Relaxed structures from a DFT study of the coincidence interface of Cu(111) with Si-terminated 3C-SiC(111)

They can include metastable forms and reference structures, such as a clean host or a free molecule. Learned potentials proposed many of the starting structures, and made any amorphous part.

A slab (C36Cu91Si36, net moment 6.5 μB), relaxed in r2SCAN with the first 31 atoms held:
163
Lattice="8.8487 2.1895 0 -6.3205 6.5684 0 0 0 35.6097" pbc="T T F"
Si 5.916 1.463 14.132
Si -2.102 2.193 14.126
Si 0.854 2.906 14.132
Si 3.801 3.646 14.129
Si -4.214 4.379 14.132
Si -1.255 5.105 14.148
Si 1.691 5.828 14.126
Si -6.311 6.565 14.105
Si -3.354 7.295 14.126
C 1.278 1.195 14.745
C 4.23 1.941 14.695
C 7.186 2.686 14.745
C 2.111 4.127 14.695
C 5.064 4.869 14.695
C 2.941 7.057 14.745
C -0.829 3.401 14.76
C -2.944 5.589 14.76
C 0.008 6.327 14.76
Cu 1.317 2.078 16.619
Cu -1.25 2.238 16.568
Cu 3.895 2.175 16.648
Cu 6.401 2.278 16.619
Cu -0.014 4.308 16.557
Cu 2.481 4.3 16.648
Cu -2.566 4.429 16.557
Cu 5.029 4.463 16.648
Cu -3.741 6.535 16.568
Cu 1.226 6.544 16.568
Cu -6.311 6.565 16.569
Cu -1.185 6.579 16.557
Cu 3.686 6.581 16.619
Si -2.099 2.188 6.557
Si 0.851 2.918 6.557
Si 3.801 3.646 6.554
Si -4.202 4.375 6.557
Si -1.255 5.105 6.553
Si 1.694 5.833 6.557
Si -6.311 6.565 6.554
Si -3.36 7.295 6.557
Si -0.414 8.023 6.557
C 1.273 1.213 7.161
C 4.223 1.943 7.17
C 7.172 2.673 7.161
C -0.834 3.403 7.166
C 2.116 4.132 7.17
C 5.065 4.862 7.17
C -2.94 5.592 7.166
C 0.009 6.321 7.166
C 2.959 7.051 7.161
Si 1.274 1.213 9.07
Si 4.224 1.943 9.076
Si 7.172 2.673 9.07
Si -0.835 3.403 9.075
Si 2.116 4.132 9.076
Si 5.065 4.863 9.076
Si -2.939 5.593 9.075
Si 0.009 6.321 9.075
Si 2.959 7.051 9.07
C -0.412 1.699 9.688
C 2.537 2.427 9.694
C 5.489 3.16 9.694
C -2.519 3.891 9.699
C 0.429 4.618 9.699
C 3.379 5.35 9.694
C -4.626 6.079 9.688
C -1.675 6.807 9.699
C 1.274 7.539 9.688
Si -0.412 1.701 11.59
Si 2.538 2.428 11.599
Si 5.488 3.161 11.599
Si -2.521 3.892 11.604
Si 0.429 4.616 11.604
Si 3.378 5.349 11.599
Si -4.625 6.078 11.59
Si -1.673 6.808 11.604
Si 1.272 7.538 11.59
C -2.092 2.188 12.215
C 0.85 2.909 12.218
C 3.801 3.646 12.209
C -4.209 4.381 12.218
C -1.255 5.105 12.233
C 1.69 5.839 12.215
C -6.311 6.565 12.206
C -3.363 7.289 12.215
C -0.405 8.026 12.218
Cu -1.278 3.649 18.639
Cu 0.018 5.813 18.639
Cu -2.505 5.854 18.639
Cu -0.008 1.451 18.664
Cu 2.555 1.458 18.674
Cu 5.098 1.455 18.666
Cu 1.256 3.618 18.666
Cu 3.801 3.646 18.683
Cu 6.32 3.661 18.674
Cu 2.53 5.819 18.674
Cu -5.043 5.853 18.664
Cu 5.05 5.864 18.666
Cu 1.287 8.012 18.664
Cu 1.272 0.729 20.734
Cu -2.524 2.922 20.727
Cu -0.002 2.912 20.725
Cu 2.534 2.914 20.741
Cu 5.069 2.914 20.741
Cu 7.592 2.914 20.734
Cu -3.781 5.117 20.725
Cu -1.255 5.105 20.712
Cu 1.27 5.098 20.727
Cu 3.801 5.109 20.741
Cu -2.511 7.296 20.727
Cu 0.018 7.288 20.725
Cu 2.54 7.295 20.734
Cu -1.258 2.187 22.792
Cu 1.269 2.185 22.794
Cu 3.802 2.185 22.794
Cu 6.333 2.183 22.794
Cu -2.519 4.38 22.789
Cu 0.006 4.374 22.789
Cu 2.535 4.376 22.794
Cu 5.066 4.377 22.794
Cu -6.311 6.565 22.797
Cu -3.781 6.568 22.792
Cu -1.252 6.563 22.789
Cu 1.274 6.562 22.792
Cu 3.803 6.569 22.794
Cu 0.007 1.457 24.857
Cu 2.537 1.457 24.855
Cu 5.067 1.456 24.855
Cu -1.257 3.646 24.854
Cu 1.272 3.645 24.855
Cu 3.801 3.646 24.854
Cu 6.329 3.645 24.855
Cu -5.046 5.837 24.857
Cu -2.518 5.837 24.854
Cu 0.01 5.833 24.854
Cu 2.538 5.835 24.855
Cu 5.065 5.837 24.855
Cu 1.274 8.022 24.857
Cu 1.272 0.729 26.914
Cu -2.52 2.917 26.914
Cu 0.007 2.917 26.914
Cu 2.537 2.916 26.913
Cu 5.066 2.916 26.913
Cu 7.592 2.914 26.914
Cu -3.781 5.107 26.914
Cu -1.255 5.105 26.914
Cu 1.273 5.104 26.914
Cu 3.802 5.105 26.913
Cu -2.518 7.295 26.914
Cu 0.009 7.292 26.914
Cu 2.54 7.295 26.914
Cu -1.256 2.185 28.957
Cu 1.272 2.188 28.956
Cu 3.801 2.186 28.955
Cu 6.329 2.184 28.956
Cu -2.519 4.376 28.958
Cu 0.009 4.376 28.958
Cu 2.538 4.376 28.955
Cu 5.066 4.375 28.955
Cu -6.311 6.565 28.958
Cu -3.783 6.567 28.957
Cu -1.255 6.565 28.958
Cu 1.275 6.565 28.957
Cu 3.803 6.566 28.956

A periodic cell (C63Cu91Si63), relaxed in r2SCAN with the first 31 atoms held:
217
Lattice="8.8487 2.1895 0.0003 -6.3205 6.5684 -0.0002 1.265 -5.1088 32.2657" pbc="T T T"
Cu 0.011 -0.003 0.908
Cu -1.248 2.238 0.907
Cu -0.012 4.308 0.896
Cu -2.564 4.429 0.896
Cu -3.739 6.535 0.907
Cu 1.227 6.544 0.907
Cu -1.183 6.579 0.896
Cu 1.319 2.078 0.958
Cu 3.897 2.175 0.987
Cu 6.403 2.279 0.958
Cu 2.482 4.3 0.987
Cu 5.03 4.463 0.987
Cu 3.687 6.581 0.958
Si 2.12 -2.203 30.737
Si 5.067 -1.463 30.733
Si 8.012 -0.726 30.73
Si 2.957 0.719 30.73
Si 5.9 1.459 30.737
Si -2.088 2.187 30.73
Si 0.861 2.923 30.737
Si 3.803 3.646 30.71
Si 0.011 -0.003 30.752
C 2.543 -3.914 31.349
C 5.495 -3.168 31.299
C 8.452 -2.423 31.349
C 3.376 -0.981 31.299
C 6.33 -0.24 31.299
C 4.207 1.948 31.349
C 0.437 -1.708 31.364
C -1.679 0.48 31.364
C 1.274 1.218 31.364
Cu 7.609 1.444 3.002
Cu -0.006 1.451 3.002
Cu 2.558 1.457 3.012
Cu 5.101 1.456 3.005
Cu -1.277 3.649 2.978
Cu 1.258 3.617 3.005
Cu 3.803 3.646 3.022
Cu -3.798 3.675 3.005
Cu 6.322 3.662 3.013
Cu 0.019 5.813 2.978
Cu 2.53 5.819 3.012
Cu -5.042 5.853 3.002
Cu -2.503 5.854 2.978
Cu -1.255 0.725 5.07
Cu 1.274 0.729 5.07
Cu 3.815 0.729 5.066
Cu 6.341 0.717 5.064
Cu -2.526 2.925 5.066
Cu -0.002 2.912 5.064
Cu 2.537 2.912 5.077
Cu 5.072 2.916 5.077
Cu -3.779 5.119 5.064
Cu -1.253 5.105 5.054
Cu 1.272 5.094 5.066
Cu 3.801 5.109 5.077
Cu 2.542 7.294 5.07
Cu 0.011 -0.003 7.125
Cu 2.547 0.004 7.129
Cu -1.263 2.189 7.129
Cu 1.271 2.186 7.13
Cu 3.809 2.188 7.133
Cu 6.333 2.183 7.13
Cu -2.519 4.382 7.135
Cu 0.006 4.371 7.135
Cu 2.538 4.369 7.133
Cu 5.063 4.38 7.133
Cu -1.247 6.563 7.135
Cu 1.277 6.555 7.129
Cu 3.805 6.569 7.13
Cu 1.28 -0.725 9.175
Cu 7.599 1.448 9.175
Cu 0.001 1.457 9.175
Cu 2.549 1.465 9.19
Cu 5.076 1.461 9.203
Cu -1.264 3.648 9.206
Cu 1.275 3.636 9.203
Cu 3.803 3.646 9.208
Cu -3.79 3.651 9.202
Cu 6.319 3.651 9.19
Cu -2.51 5.843 9.206
Cu 0.014 5.825 9.206
Cu 2.541 5.822 9.19
Cu -1.268 0.719 11.214
Cu 1.276 0.742 11.214
Cu 8.873 0.718 11.214
Cu 3.828 0.744 11.269
Cu 6.351 0.712 11.252
Cu -2.545 2.928 11.269
Cu -0.011 2.906 11.252
Cu 2.547 2.913 11.284
Cu 5.066 2.924 11.284
Cu -3.779 5.13 11.252
Cu -1.253 5.105 11.289
Cu 1.278 5.075 11.269
Cu 3.796 5.1 11.284
Cu 0.011 -0.003 13.226
Cu 7.659 -0.04 13.294
Cu 2.539 0.07 13.294
Cu -1.317 2.149 13.294
Cu 6.326 2.119 13.316
Cu 1.219 2.224 13.316
Cu -4.985 4.405 13.316
Cu 5.09 -0.016 13.381
Cu 3.79 2.192 13.45
Cu -2.517 4.402 13.381
Cu -0.012 4.363 13.381
Cu 2.55 4.384 13.45
Cu 5.069 4.361 13.45
Si -1.253 5.105 15.537
Si 0.011 -0.003 15.551
Si 2.948 0.734 15.553
Si 5.9 1.436 15.555
Si -2.097 2.172 15.553
Si 0.841 2.935 15.555
Si 3.803 3.646 15.57
Si -4.18 4.377 15.555
Si 1.709 5.842 15.553
C 0.446 -1.704 16.215
C 3.387 -0.967 16.22
C 6.336 -0.256 16.22
C -1.68 0.47 16.215
C 1.266 1.224 16.215
C 4.22 1.94 16.221
C -3.777 2.67 16.22
C -0.842 3.403 16.22
C 2.117 4.137 16.221
Si 0.438 -1.705 18.107
Si 3.383 -0.973 18.111
Si 6.333 -0.249 18.111
Si -1.677 0.477 18.107
Si 1.271 1.218 18.107
Si 4.221 1.943 18.115
Si -3.78 2.67 18.115
Si -0.835 3.402 18.111
Si 2.119 4.136 18.115
C 1.697 -0.485 18.742
C 4.648 0.241 18.744
C 7.599 0.967 18.742
C -0.415 1.699 18.741
C 2.537 2.431 18.744
C 5.488 3.157 18.744
C -2.519 3.89 18.744
C 0.432 4.617 18.744
C 3.384 5.35 18.744
Si 1.696 -0.488 20.632
Si 4.647 0.24 20.635
Si 7.597 0.969 20.632
Si -0.412 1.699 20.632
Si 2.538 2.43 20.634
Si 5.489 3.158 20.634
Si -2.518 3.89 20.634
Si 0.432 4.618 20.634
Si 3.383 5.349 20.634
C 2.117 -2.191 21.266
C 5.067 -1.463 21.268
C 8.017 -0.734 21.266
C 0.011 -0.003 21.265
C 2.961 0.727 21.266
C 5.912 1.456 21.266
C -2.097 2.186 21.266
C 0.852 2.915 21.266
C 3.803 3.646 21.266
Si 2.117 -2.192 23.156
Si 5.067 -1.463 23.158
Si 8.017 -0.733 23.156
Si 0.011 -0.003 23.155
Si 2.96 0.726 23.156
Si 5.911 1.456 23.156
Si -2.096 2.186 23.156
Si 0.853 2.915 23.156
Si 3.803 3.646 23.155
C 0.431 -1.706 23.789
C 3.381 -0.976 23.79
C 6.332 -0.246 23.79
C -1.674 0.484 23.789
C 1.275 1.212 23.789
C 4.225 1.943 23.786
C -3.782 2.673 23.786
C -0.832 3.402 23.79
C 2.117 4.132 23.786
Si 0.431 -1.706 25.679
Si 3.381 -0.977 25.681
Si 6.331 -0.246 25.681
Si -1.674 0.484 25.679
Si 1.275 1.212 25.679
Si 4.225 1.943 25.675
Si -3.781 2.673 25.675
Si -0.831 3.402 25.681
Si 2.117 4.132 25.675
C 0.853 -3.41 26.306
C 3.802 -2.681 26.311
C 6.754 -1.949 26.311
C -1.254 -1.218 26.315
C 1.695 -0.491 26.315
C 4.645 0.241 26.311
C -3.36 0.97 26.306
C -0.409 1.699 26.315
C 2.54 2.43 26.306
Si 0.854 -3.408 28.194
Si 3.804 -2.681 28.202
Si 6.754 -1.948 28.202
Si -1.255 -1.217 28.208
Si 1.695 -0.493 28.208
Si 4.644 0.24 28.202
Si -3.36 0.969 28.194
Si -0.407 1.7 28.208
Si 2.538 2.429 28.194
C 2.116 -2.2 28.833
C 5.067 -1.463 28.824
C 8.022 -0.731 28.83
C 0.011 -0.003 28.848
C 2.956 0.73 28.83
C 5.905 1.462 28.833
C -2.097 2.18 28.83
C 0.861 2.918 28.833
C 3.803 3.646 28.821

A slab (C63Cu91Si63, net moment 6.8 μB), relaxed in r2SCAN with the first 31 atoms held:
217
Lattice="8.8487 2.1895 0 -6.3205 6.5684 0 0 0 43.1847" pbc="T T F"
Si 5.898 1.46 21.707
Si -2.09 2.187 21.701
Si 0.859 2.923 21.707
Si 3.801 3.646 21.68
Si -1.255 5.106 21.704
Si 1.69 5.842 21.701
Si -6.312 6.565 21.723
Si 4.646 6.555 21.707
Si -3.366 7.288 21.701
C 1.272 1.218 22.335
C 4.205 1.948 22.32
C 7.168 2.67 22.335
C -0.827 3.401 22.27
C 2.129 4.145 22.32
C 5.07 4.844 22.32
C -2.946 5.587 22.27
C 0.007 6.329 22.27
C 2.963 7.05 22.335
Cu 2.49 1.435 24.143
Cu 0.079 1.47 24.132
Cu 3.801 3.646 24.144
Cu 6.372 3.616 24.143
Cu -5.07 5.768 24.132
Cu 2.542 5.887 24.143
Cu 1.226 8.078 24.132
Cu 4.95 1.472 24.194
Cu -1.162 3.634 24.223
Cu 1.344 3.738 24.194
Cu 5.109 5.727 24.194
Cu -2.576 5.76 24.223
Cu -0.028 5.922 24.223
Si -2.097 2.187 6.565
Si 0.85 2.916 6.565
Si 3.801 3.646 6.565
Si -4.204 4.377 6.565
Si -1.255 5.106 6.564
Si 1.693 5.836 6.565
Si -6.312 6.565 6.564
Si -3.362 7.294 6.565
Si -0.412 8.024 6.565
C 1.273 1.213 7.183
C 4.223 1.943 7.183
C 7.172 2.673 7.183
C -0.834 3.403 7.184
C 2.115 4.132 7.183
C 5.065 4.862 7.183
C -2.94 5.592 7.184
C 0.009 6.322 7.184
C 2.958 7.052 7.183
Si 1.273 1.213 9.082
Si 4.223 1.943 9.081
Si 7.172 2.673 9.082
Si -0.834 3.403 9.083
Si 2.116 4.132 9.081
Si 5.065 4.862 9.081
Si -2.941 5.592 9.083
Si 0.009 6.322 9.083
Si 2.958 7.052 9.082
C -0.412 1.7 9.71
C 2.537 2.429 9.711
C 5.487 3.159 9.711
C -2.519 3.889 9.712
C 0.43 4.619 9.712
C 3.38 5.349 9.711
C -4.626 6.079 9.71
C -1.677 6.808 9.712
C 1.273 7.538 9.71
Si -0.413 1.7 11.604
Si 2.537 2.429 11.604
Si 5.487 3.159 11.604
Si -2.519 3.889 11.605
Si 0.43 4.619 11.605
Si 3.38 5.349 11.604
Si -4.626 6.079 11.604
Si -1.676 6.808 11.605
Si 1.273 7.538 11.604
C -2.098 2.186 12.234
C 0.851 2.916 12.234
C 3.801 3.646 12.233
C -4.205 4.376 12.234
C -1.255 5.106 12.236
C 1.694 5.836 12.234
C -6.312 6.565 12.234
C -3.362 7.295 12.234
C -0.412 8.025 12.234
Si -2.098 2.186 14.127
Si 0.852 2.916 14.127
Si 3.801 3.646 14.125
Si -4.205 4.376 14.127
Si -1.255 5.106 14.129
Si 1.694 5.836 14.127
Si -6.312 6.565 14.126
Si -3.362 7.295 14.127
Si -0.412 8.025 14.127
C 1.273 1.212 14.757
C 4.223 1.943 14.754
C 7.173 2.673 14.757
C -0.833 3.402 14.758
C 2.116 4.132 14.754
C 5.065 4.862 14.754
C -2.941 5.592 14.758
C 0.009 6.323 14.758
C 2.958 7.052 14.757
Si 1.273 1.212 16.65
Si 4.223 1.943 16.646
Si 7.173 2.673 16.65
Si 2.116 4.133 16.646
Si 5.065 4.862 16.646
Si 2.957 7.052 16.65
Si -0.833 3.402 16.651
Si -2.941 5.592 16.651
Si 0.009 6.323 16.651
C -0.411 1.699 17.283
C 2.537 2.43 17.274
C 5.486 3.16 17.274
C -2.52 3.887 17.279
C 0.432 4.619 17.279
C 3.38 5.348 17.274
C -4.628 6.078 17.283
C -1.678 6.81 17.279
C 1.273 7.54 17.283
Si -0.409 1.7 19.179
Si 2.536 2.429 19.165
Si 5.487 3.159 19.165
Si -2.518 3.887 19.173
Si 0.431 4.621 19.173
Si 3.38 5.35 19.165
Si -4.628 6.076 19.179
Si -1.679 6.809 19.173
Si 1.271 7.541 19.179
C 2.954 0.73 19.798
C 5.903 1.462 19.801
C -2.099 2.18 19.798
C 0.859 2.918 19.801
C 3.801 3.646 19.789
C -1.255 5.106 19.792
C 1.7 5.838 19.798
C -6.312 6.565 19.816
C 4.642 6.558 19.801
Cu 1.282 0.705 26.214
Cu -2.502 2.918 26.249
Cu 0.04 2.915 26.241
Cu 2.551 2.904 26.239
Cu 5.069 2.934 26.239
Cu 7.607 2.934 26.214
Cu -3.8 5.079 26.241
Cu 1.263 5.12 26.249
Cu 3.784 5.1 26.239
Cu -2.527 7.279 26.249
Cu -0.006 7.323 26.241
Cu 2.514 7.298 26.214
Cu -1.255 5.106 26.259
Cu -1.247 2.187 28.301
Cu 1.282 2.179 28.3
Cu 3.804 2.187 28.309
Cu 6.331 2.198 28.3
Cu -2.522 4.374 28.316
Cu 0.012 4.374 28.316
Cu 2.536 4.373 28.309
Cu 5.064 4.378 28.309
Cu -6.312 6.565 28.286
Cu -3.787 6.558 28.301
Cu -1.255 6.569 28.316
Cu 1.268 6.572 28.301
Cu 3.79 6.561 28.3
Cu 0.012 1.454 30.363
Cu 2.538 1.453 30.367
Cu 5.066 1.461 30.369
Cu -1.254 3.644 30.369
Cu 1.276 3.643 30.369
Cu 3.801 3.646 30.372
Cu 6.332 3.648 30.367
Cu -5.051 5.833 30.363
Cu -2.521 5.835 30.369
Cu 0.01 5.837 30.369
Cu 2.534 5.836 30.367
Cu 5.061 5.834 30.369
Cu 1.273 8.029 30.363
Cu 1.274 0.725 32.428
Cu -2.519 2.917 32.43
Cu 0.01 2.916 32.43
Cu 2.538 2.914 32.432
Cu 5.067 2.918 32.432
Cu 7.595 2.918 32.428
Cu -3.784 5.105 32.43
Cu -1.255 5.106 32.428
Cu 1.272 5.105 32.43
Cu 3.799 5.106 32.432
Cu -2.519 7.295 32.43
Cu 0.008 7.296 32.43
Cu 2.535 7.295 32.428
Cu -1.254 2.187 34.488
Cu 1.273 2.184 34.488
Cu 3.804 2.186 34.489
Cu 6.331 2.188 34.488
Cu -2.519 4.376 34.488
Cu 0.009 4.376 34.488
Cu 2.535 4.374 34.489
Cu 5.064 4.378 34.489
Cu -6.312 6.565 34.488
Cu -3.784 6.564 34.488
Cu -1.255 6.565 34.488
Cu 1.272 6.566 34.488
Cu 3.799 6.566 34.488
Cu 0.009 1.456 36.532
Cu 2.538 1.456 36.531
Cu 5.067 1.457 36.531
Cu -1.256 3.646 36.529
Cu 1.273 3.644 36.531
Cu 3.801 3.646 36.532
Cu 6.329 3.647 36.531
Cu -5.048 5.836 36.532
Cu -2.519 5.836 36.529
Cu 0.009 5.835 36.529
Cu 2.536 5.834 36.531
Cu 5.064 5.837 36.531
Cu 1.273 8.025 36.532
